Relaxed structures: amorphous As33Ga12Se55

A learned potential made each cell by melting and quenching, and DFT then relaxed it at 0 K.

A cell of the glass, with its volume free (As32Ga12Se54), relaxed in r2SCAN+rVV10:
98
Lattice="13.9355 0 0 0 13.9355 0 0 0 13.9355" pbc="T T T"
As 12.488 2.035 0.068
As 1.433 4.528 0.207
Se 2.768 2.439 0.286
As 10.473 3.471 0.496
Ga 5.165 2.849 0.6
As 11.672 5.647 0.655
Se 0.747 12.792 0.882
Se 4.874 11.524 1.246
Se 6.448 1.058 1.413
As 5.782 9.292 1.385
Ga 10.709 11.224 1.419
Se 5.838 4.943 1.555
Se 3.755 8.071 1.63
Se 9.599 6.305 1.697
Se 10.739 13.559 1.806
As 2.61 13.559 2.121
Se 8.78 10.067 2.384
Se 12.997 4.665 2.509
Ga 12.997 13.277 2.458
As 12.898 8.575 2.586
As 1.648 1.817 2.855
Se 12.35 10.75 3.231
As 9.93 7.976 3.377
Se 2.812 5.358 3.619
As 8.308 3.825 3.706
Se 10.22 2.439 4.105
Se 7.708 7.44 4.139
Se 2.611 12.108 4.134
Se 3.573 1.831 4.244
Ga 0.573 5.729 4.229
As 5.444 12.649 4.305
Se 13.591 0.691 4.375
Se 8.059 13.263 4.356
Ga 11.626 4.247 4.511
Se 0.141 8.091 4.527
Ga 8.218 10.826 4.72
Se 5.871 10.354 4.889
As 6.698 2.498 5.073
As 3.229 3.898 5.468
As 8.458 5.577 5.53
Se 10.747 6.249 5.484
Se 5.568 4.526 5.677
Ga 1.112 13.206 5.714
Se 13.669 4.022 5.802
Se 3.421 8.336 6.15
Se 9.767 10.187 6.395
Se 5.347 13.623 6.583
Se 13.914 11.391 6.814
As 7.745 13.591 6.799
Se 8.037 2.022 7.013
As 2.099 6.639 7.28
Se 2.241 0.611 7.47
Se 6.673 7.833 7.597
As 0.362 8.307 7.932
Ga 13.076 4.762 8.145
As 4.575 8.888 8.192
Ga 8.319 9.597 8.206
Se 12.392 0.629 8.499
Se 12.446 7.005 8.599
Se 11.107 3.5 8.75
As 3.007 12.622 8.75
As 13.376 12.437 8.862
Ga 0.571 1.676 9.055
Se 4.941 2.038 9.12
Se 1.138 3.968 9.133
Se 4.905 5.203 9.223
Se 6.99 11.32 9.345
As 3.328 7.01 9.425
Se 8.246 5.071 9.502
Se 11.658 10.968 9.652
As 4.977 13.73 10.007
Se 9.412 8.476 10.068
Se 1.214 9.306 10.054
As 7.349 7.21 10.195
Se 8.516 0.534 10.353
As 10.454 5.109 10.413
As 1.357 12.543 10.611
As 3.945 3.531 10.721
As 8.761 12.088 10.741
Se 1.039 0.839 11.237
As 13.484 8.583 11.678
Se 4.331 9.071 11.796
As 12.591 10.864 11.967
Se 11.555 0.759 12.154
Se 4.229 0.063 12.265
Se 5.911 3.627 12.256
Se 9.429 3.785 12.284
Se 2.321 5.795 12.323
As 9.193 0.944 12.639
Se 13.656 3.683 12.631
Se 7.562 7.112 12.924
As 6.4 9.308 12.903
Se 8.186 12.405 13.181
As 5.464 5.827 13.311
Se 10.858 9.903 13.339
Ga 2.85 7.967 13.376
Se 0.725 9.094 13.739
Ga 5.96 13.233 13.782

A cell of the glass, with its volume free (As34Ga12Se56), relaxed in r2SCAN+rVV10:
102
Lattice="14.2192 0 0 0 14.2192 0 0 0 14.2192" pbc="T T T"
Ga 13.458 2.658 0.128
Se 11.484 4.055 0.102
As 12.376 6.212 0.305
Se 5.944 2.168 0.596
Ga 0.988 8.261 0.649
As 7.306 5.973 0.934
Ga 7.915 0.932 1.143
Se 3.221 8.742 1.073
Se 12.433 0.661 1.25
Se 10.144 10.029 1.195
Se 1.101 3.354 1.429
As 10.14 12.468 1.359
Se 1.885 12.672 1.373
Ga 12.515 10.027 1.547
Se 9.459 6.793 1.646
Se 7.811 12.874 1.903
As 4.357 1.9 2.344
Se 9.211 2.68 2.36
As 13.487 5.855 2.445
Ga 0.032 13.71 2.431
Se 13.827 8.256 2.776
Se 4.704 5.356 2.897
Se 4.719 13.805 2.972
Ga 11.252 1.533 3.208
Se 13.094 11.641 3.311
As 2.459 5.924 3.53
As 11.356 5.126 3.558
Se 6.511 8.519 3.587
Ga 0.632 2.821 3.708
As 10.686 12.032 3.731
Ga 8.616 7.368 3.844
Se 0.947 0.562 4.343
Se 5.556 2.63 4.408
Ga 7.983 3.183 4.378
Se 12.492 3.167 4.571
Se 10.585 14.115 4.807
As 5.954 0.24 4.945
As 5.402 6.822 4.854
Se 3.097 7.798 4.947
As 10.584 8.512 4.892
Se 2.001 4.174 5.15
Se 8.015 5.423 5.198
Se 11.724 6.469 5.529
Se 8.493 1.872 6.32
Se 4.591 10.942 6.407
Se 1.156 12.145 6.545
Se 4.214 0.397 6.584
As 7.686 9.85 6.643
As 0.549 6.645 6.746
As 13.407 13.488 6.813
Se 13.783 8.903 6.97
Se 9.821 8.843 7.149
As 9.703 3.724 7.257
Se 6.456 7.907 7.414
Se 11.552 12.106 7.613
Se 7.136 13.24 7.923
As 1.227 10.27 8.05
As 4.789 12.786 8.017
As 4.549 9.206 8.105
Se 13.391 5.233 8.199
Se 3.904 5.599 8.354
As 7.626 4.295 8.543
Se 13.913 0.683 8.735
As 2.036 7.072 8.716
As 7.77 11.094 8.84
Se 10.988 2.581 8.96
Se 2.929 1.962 9.432
As 12.1 10.575 9.393
As 1.722 14.046 9.652
Se 9.2 5.657 9.863
Se 5.758 10.339 9.885
As 0.702 5.454 10.046
Se 0.119 11.179 10.009
Se 7.627 2.616 10.242
As 4.778 5.814 10.604
Se 9.688 13.271 10.576
As 9.831 3.432 10.876
Se 11.762 6.836 11.01
Se 9.255 9.679 11.136
As 14.046 7.403 11.413
Se 3.702 7.843 11.366
As 4.125 2.22 11.478
As 10.944 11.446 11.495
Se 5.973 13.626 11.478
Ga 0.763 0.587 11.797
As 7.99 6.93 11.846
As 3.097 4.476 11.88
Se 13.958 2.7 12.017
Se 2.965 11.612 12.063
As 8.234 13.205 12.539
As 10.231 8.029 12.572
Se 13.467 13.227 12.664
Se 7.879 4.866 13.081
Se 2.895 0.987 13.188
Se 9.078 1.092 13.253
As 4.386 13.117 13.265
Se 0.433 6.192 13.516
Ga 1.02 11.924 13.527
Ga 4.327 7.402 13.671
Se 13.806 9.876 13.696
Se 3.924 5.032 14.03
Se 6.679 8.048 14.063

A cell of the glass, with its volume free (As32Ga12Se54), relaxed in r2SCAN+rVV10:
98
Lattice="13.9483 0 0 0 13.9483 0 0 0 13.9483" pbc="T T T"
Se 7.728 8.934 0.001
Se 12.733 4.78 0.272
Se 10.085 12.052 0.499
Se 3.673 7.045 0.583
Se 0.19 8.305 0.756
Se 10.738 7.884 0.966
Se 7.622 1.214 1.138
As 9.383 2.81 1.23
As 0.733 3.729 1.244
Se 8.352 5.036 1.231
As 4.069 9.159 1.531
As 12.057 11.575 1.714
As 12.665 6.727 1.833
As 13.118 13.856 1.836
As 1.362 12.61 1.911
Se 4.798 3.385 2.019
Se 6.317 11.841 2.026
Se 3.29 13.933 2.216
Ga 3.869 5.525 2.402
Ga 8.671 11.838 2.449
Ga 6.752 4.516 2.887
Se 1.302 5.498 2.908
As 5.936 8.839 3.178
As 2.493 9.067 3.459
Se 12.142 3.166 3.621
Se 9.49 9.765 3.616
Se 1.065 11.021 3.677
Se 9.599 13.494 3.941
Se 5.508 6.458 3.957
As 2.324 1.355 4.058
As 11.449 11.983 4.139
Se 10.163 6.376 4.211
Se 13.185 13.806 4.21
Se 7.974 3.056 4.498
As 4.693 1.931 4.681
As 13.527 4.741 4.726
Se 4.372 9.723 4.828
Ga 10.215 4.045 4.858
Se 13.083 8.575 4.856
Se 6.228 13.109 5.539
Se 4.455 3.943 5.925
As 11.653 6.97 5.943
As 9.264 10.547 5.872
Se 2.325 13.693 5.878
Se 0.847 3.282 6.058
Se 7.148 9.567 6.525
Ga 6.802 3.905 6.566
As 4.441 0.459 6.729
As 8.061 0.519 6.81
Se 7.725 6.068 6.866
Ga 12.745 9.716 6.986
Se 12.817 12.068 6.987
Se 10.602 3.713 7.244
Se 3.06 6.535 7.334
As 2.061 8.833 7.317
Se 10.429 8.814 7.258
As 11.137 1.427 7.454
As 6.279 11.568 7.492
Ga 1.287 4.853 7.809
Se 6.91 2.062 8.174
Se 8.227 12.652 8.448
Se 13.402 1.288 8.68
Se 0.155 8.737 8.708
Se 13.267 5.339 9.031
Se 3.592 9.743 8.993
As 2.524 11.864 8.966
Ga 7.339 6.337 9.163
Ga 12.911 12.814 9.201
Se 2.404 3.556 9.615
Ga 3.728 5.685 9.709
As 11.27 1.601 9.941
Se 5.847 4.74 10.105
Se 9.634 5.718 10.132
As 4.083 13.504 10.137
Se 7.041 8.494 10.157
Se 0.586 11.454 10.557
As 5.787 11.7 10.61
Se 11.069 13.269 10.655
As 0.339 4.087 10.82
As 10.157 8.015 10.792
Se 2.675 7.217 11.155
Se 8.578 2.419 11.429
Se 12.449 7.66 11.569
Se 4.922 1.896 12.092
Se 7.47 12.621 12.148
As 1.102 5.904 12.345
As 6.833 7.375 12.307
Se 4.601 10.49 12.319
Se 1.49 0.904 12.426
As 9.215 6.428 12.42
As 0.238 12.838 12.597
As 3.709 13.839 12.565
Ga 7.082 1.079 12.768
Se 10.332 2.743 12.982
Se 2.385 4.14 13.478
As 12.224 9.154 13.484
Ga 6.463 10.958 13.762
Se 1.744 11.396 13.854

A cell of the glass, with its volume free (As34Ga12Se56), relaxed in r2SCAN+rVV10:
102
Lattice="14.1951 0 0 0 14.1951 0 0 0 14.1951" pbc="T T T"
Ga 6.059 4.43 0.039
Se 13.197 10.749 0.114
Se 7.956 0.476 0.327
Se 13.433 6.952 0.349
Se 9.508 7.982 0.442
Se 8.451 4.443 0.463
Se 0.382 0.361 0.657
As 0.098 4.744 0.699
Ga 7.195 8.396 0.769
Se 4.551 13.102 0.917
As 10.072 11.2 1.193
Se 2.424 4.826 1.334
Ga 3.306 7.027 1.282
Se 5.7 6.467 1.377
Se 5.251 2.683 1.495
Se 10.798 13.518 1.495
As 0.798 9.168 1.813
As 7.732 11.744 2.017
Se 1.618 11.493 2.148
Ga 7.387 1.632 2.385
As 4.037 10.451 2.482
Se 11.414 5.487 2.688
Se 7.015 9.604 2.842
Se 9.674 2.174 2.964
As 13.54 4.472 3.081
Se 2.884 8.434 3.326
As 12.28 13.14 3.317
Se 12.762 9.474 3.441
Ga 4.647 13.668 3.381
Se 2.748 0.985 3.58
Se 12.998 1.165 3.869
As 9.66 4.367 3.901
Se 0.498 6.321 4.129
Se 6.599 0.47 4.291
As 6.795 4.595 4.425
Se 4.3 11.559 4.538
Se 4.386 4.446 4.642
As 12.702 7.457 4.944
As 10.617 13.423 5.137
As 3.743 2.221 5.389
Se 0.542 12.268 5.497
Ga 13.032 10.549 5.625
Se 1.442 3.047 5.709
As 12.163 0.98 6.073
As 9.989 3.208 6.071
Se 10.778 11.292 6.136
As 7.437 2.982 6.258
As 7.046 6.355 6.277
Se 9.449 6.865 6.259
Se 12.582 5.001 6.706
Se 2.84 6.696 6.816
Se 13.565 8.598 6.892
Se 7.534 12.203 6.978
As 0.022 13.71 7.263
As 1.857 4.631 7.456
As 10.307 5.09 7.681
As 9.047 13.789 7.849
As 5.38 12.596 7.945
Se 7.111 4.661 7.994
Se 5.372 0.786 8.14
Se 3.707 9.724 8.173
Se 13.014 12.298 8.725
As 13.916 5.069 8.753
Se 7.289 8.985 8.753
As 7.547 1.304 8.857
Se 3.386 3.657 8.911
As 2.637 7.703 9.019
Se 2.331 14.089 9.015
Se 13.666 2.778 9.366
Ga 1.754 2.107 9.745
Se 10.646 8.764 9.702
As 11.927 14.136 9.829
Se 4.664 6.751 9.885
As 5.312 9.621 10.003
Se 9.829 12.9 10.013
Se 5.673 12.061 10.243
As 8.484 8.799 10.844
Se 13.949 8.621 10.904
As 7.673 0.42 11.202
Se 7.965 6.485 11.215
Se 8.752 2.589 11.332
Ga 2.943 13.832 11.37
Se 1.713 5.486 11.68
Se 5.167 0.954 11.759
As 11.75 8.322 11.792
Se 12.928 13.736 11.993
Se 5.167 4.198 12.061
As 3.949 6.237 12.134
Se 2.015 1.83 12.185
As 11.955 10.742 12.223
Se 2.413 11.773 12.324
Se 11.225 4.679 12.605
Ga 0.766 7.425 12.729
As 13.865 1.582 12.933
Se 9.763 11.519 13.037
Ga 9.374 6.157 13.113
Se 5.897 9.715 13.415
As 9.888 2.842 13.453
Se 2.501 8.698 13.919
As 6.588 11.882 13.987
Ga 5.623 0.857 14.126
Ga 0.902 12.299 14.069

A cell of the glass, with its volume free (As32Ga12Se54), relaxed in r2SCAN+rVV10:
98
Lattice="14.0907 0 0 0 14.0907 0 0 0 14.0907" pbc="T T T"
As 0.855 1.492 0.012
Se 0.593 9.003 0.015
Ga 12.154 12.892 0.055
Ga 8.739 11.872 0.298
As 3.735 0.055 0.493
Se 3.566 4.819 0.457
As 2.917 9.094 0.66
Se 0.098 3.757 0.789
Se 5.73 1.26 0.928
Se 11.872 0.932 1.049
Se 0.477 6.891 0.956
Se 10.873 11.069 1.122
Ga 9.492 1.168 1.291
Se 8.728 3.452 1.323
Se 6.916 11.229 1.694
Se 2.049 0.957 2.047
Ga 11.14 7.724 2.382
Ga 6.497 13.637 2.428
Se 2.547 10.286 2.728
Se 11.529 5.359 2.818
As 1.051 4.295 3.217
Se 8.941 8.328 3.225
Se 8.704 14.056 3.181
As 4.678 3.925 3.448
Se 12.856 9.07 3.378
As 4.737 9.604 3.392
Ga 11.634 11.16 3.426
Se 13.402 12.906 3.549
As 5.861 6.133 3.694
Se 4.592 13.372 3.859
As 0.191 2.218 4.331
As 13.32 5.605 4.353
Se 4.184 7.579 4.639
Se 6.499 3.018 4.742
As 2.805 4.308 5.083
As 4.671 11.394 5.195
As 9.098 5.472 5.443
Se 10.396 11.274 5.503
Se 2.266 2.063 5.626
Se 12.739 3.609 5.573
As 9.054 7.972 5.556
As 13.548 12.526 5.817
As 6.655 5.177 5.85
Se 6.938 11.29 5.97
Se 11.462 7.771 6.137
As 12.418 10.22 6.347
Se 1.683 12.336 6.475
Se 9.335 1.503 6.846
Se 0.81 7.932 6.927
Se 12.983 0.776 7.155
Se 5.349 0.618 7.404
As 2.945 8.958 7.366
As 10.772 13.887 7.661
Se 9.74 5.122 7.773
Se 3.959 6.893 8.147
Ga 7.551 0.629 8.218
Se 13.676 5.279 8.285
As 6.394 11.122 8.334
As 10.954 7.098 8.47
Ga 0.842 11.484 8.594
Se 12.555 10.835 8.67
As 4.582 12.869 8.685
As 7.251 7.046 8.909
Se 9.148 8.564 9.115
Se 8.27 12.471 9.073
As 0.445 7.338 9.256
Se 2.464 9.942 9.496
Ga 13.435 0.808 9.642
As 2.526 6.048 9.854
Se 11.007 0.432 10.113
As 9.769 2.623 10.09
As 12.527 4.158 10.117
Se 1.008 13.257 10.281
Se 7.574 1.67 10.431
Se 6.044 8.357 10.525
Se 0.249 2.695 10.764
As 7.89 5.527 10.854
Se 5.006 13.232 11.03
Ga 7.382 13.16 11.39
Se 5.816 4.568 11.481
Se 12.462 6.078 11.566
Se 2.862 7.376 11.869
As -0.001 11.482 11.929
Se 11.795 11.987 11.911
As 7.875 7.787 12.01
Se 7.904 10.806 12.317
Se 10.636 2.663 12.354
Se 2.869 1.487 12.809
Ga 4.718 6.167 12.872
Se 3.772 10.729 13.177
As 9.381 4.449 13.339
Se 8.894 13.955 13.274
As 1.499 5.322 13.461
Ga 6.006 10.187 13.732
As 11.621 5.539 13.852
Se 6.411 7.637 13.995
Se 10.908 7.808 14.055
Se 0.461 12.39 14.064

A cell of the glass, with its volume free (As34Ga12Se56), relaxed in r2SCAN+rVV10:
102
Lattice="14.3069 0 0 0 14.3069 0 0 0 14.3069" pbc="T T T"
Se 13.054 10.005 0.053
Se 7.015 3.8 0.242
Ga 13.431 3.514 0.35
Se 2.776 8.946 0.351
Ga 4.235 7.172 0.823
Se 2.437 12.384 0.818
Se 11.431 4.77 1.139
Se 9.596 1.137 1.158
Se 6.779 12.974 1.254
Se 3.31 1.609 1.539
Se 9.738 10.273 1.475
Se 8.809 6.924 1.599
As 11.993 8.607 1.66
As 1.443 0.015 1.818
Ga 12.091 0.714 2.069
As 7.27 0.796 2.198
Ga 7.313 5.216 2.183
Se 0.583 3.789 2.269
Se 14.176 7.076 2.251
Ga 10.138 3.192 2.555
Se 6.095 9.609 2.639
Se 13.024 12.895 2.551
Se 4.955 5.977 2.839
As 9.715 12.309 2.765
Ga 8.363 8.83 2.882
Se 0.798 10.29 2.915
As 13.016 5.031 3.073
As 6.002 11.894 3.314
As 4.247 0.719 3.533
As 13.394 8.874 3.74
Se 8.254 3.775 3.843
Se 11.865 2.208 3.874
As 11.634 11.699 4.163
Se 1.989 13.961 4.177
Se 7.874 0.266 4.477
Se 4.151 2.854 4.511
As 8.072 12.162 4.63
As 4.963 7.589 4.77
Ga 1.506 11.467 4.876
Se 9.493 8.956 5.032
Se 2.874 6.401 5.334
Se 3.512 10.511 5.812
Se 6.678 6.411 6.025
Se 11.024 13.184 5.952
As 13.31 13.903 6.218
Se 13.015 5.324 6.28
As 5.377 2.212 6.51
Se 14.272 11.746 6.678
Se 10.533 2.386 6.843
Se 0.825 2.692 6.848
As 8.167 8.135 6.831
Se 6.661 10.028 6.98
Se 3.858 0.389 7.14
As 10.979 4.666 7.557
As 2.207 6.727 7.604
Se 0.695 8.494 7.554
Se 4.475 4.124 7.673
As 2.59 10.136 7.987
As 0.155 4.624 8.051
Se 7.751 0.459 8.32
Se 12.953 0.15 8.535
As 2.289 1.596 8.469
As 4.107 8.227 8.778
As 9.594 1.854 9.011
Se 4.646 11.849 8.999
Se 8.55 4.021 9.223
As 6.015 9.973 9.305
As 0.842 13.979 9.343
Se 12.323 4.185 9.596
Se 9.556 10.648 9.704
As 4.414 3.248 9.892
As 10.076 7.221 10.067
As 12.544 6.69 10.185
As 10.013 13.009 10.327
As 7.552 13.544 10.415
Se 2.231 4.047 10.565
Se 5.597 5.335 10.803
Se 12.854 9.575 10.79
Se 2.914 8.216 10.943
Se 0.087 1.108 11.108
As 10.517 9.316 11.429
Ga 3.902 12.2 11.386
Se 3.731 0.282 11.508
Ga 3.306 5.895 11.593
Se 1.676 11.32 11.638
As 8.573 3.977 11.689
Se 7.356 0.918 12.102
Se 9.136 6.323 12.071
Se 10.667 2.98 12.269
Se 5.639 11.068 12.535
Se 10.596 13.05 12.62
As 12.463 6.441 12.668
As 13.956 8.501 12.685
As 1.772 0.672 12.782
Se 14.226 4.837 12.778
Ga 9.614 0.922 12.927
Ga 4.37 9.128 12.893
Ga 5.743 5.264 13.26
As 0.825 12.731 13.316
Se 6.184 7.643 13.676
Se 3.372 5.18 13.915
Se 12.923 1.246 14.197
